Relaxed crystal structures

Sm2O2(O2) (C2/m), relaxed in r2SCAN:
{"group": "C2/m", "cell": {"a": 6.624, "b": 3.957, "c": 6.403, "beta": 98.01}, "sites": [["Sm", "4i", 0.198, 0, 0.2306], ["O", "4i", 0.1516, 0, 0.8577], ["O", "4i", 0.4202, 0, 0.5711]]}

YbSe2 (Pa-3), relaxed in r2SCAN:
{"group": "Pa-3", "cell": {"a": 6.889}, "sites": [["Yb", "4a", 0, 0, 0], ["Se", "8c", 0.3956, 0.3956, 0.3956]]}

Sm2O2(O2) (P-3m1), relaxed in r2SCAN:
{"group": "P-3m1", "cell": {"a": 3.825, "c": 6.951}, "sites": [["Sm", "2d", "1/3", "2/3", 0.2136], ["O", "2d", "1/3", "2/3", 0.8793], ["O", "2c", 0, 0, 0.3933]]}

SmS2 (C2/m), relaxed in r2SCAN:
{"group": "C2/m", "cell": {"a": 8.936, "b": 4.412, "c": 7.435, "beta": 95.64}, "sites": [["Sm", "4i", 0.1768, 0, 0.2222], ["S", "4i", 0.1385, 0, 0.8451], ["S", "4i", 0.3942, 0, 0.5462]]}

SmS2 (Immm), relaxed in r2SCAN:
{"group": "Immm", "cell": {"a": 4.047, "b": 5.479, "c": 13.065}, "sites": [["Sm", "4i", 0, 0, 0.3484], ["S", "4g", 0, 0.3069, 0], ["S", "4j", 0.5, 0, 0.2086]]}
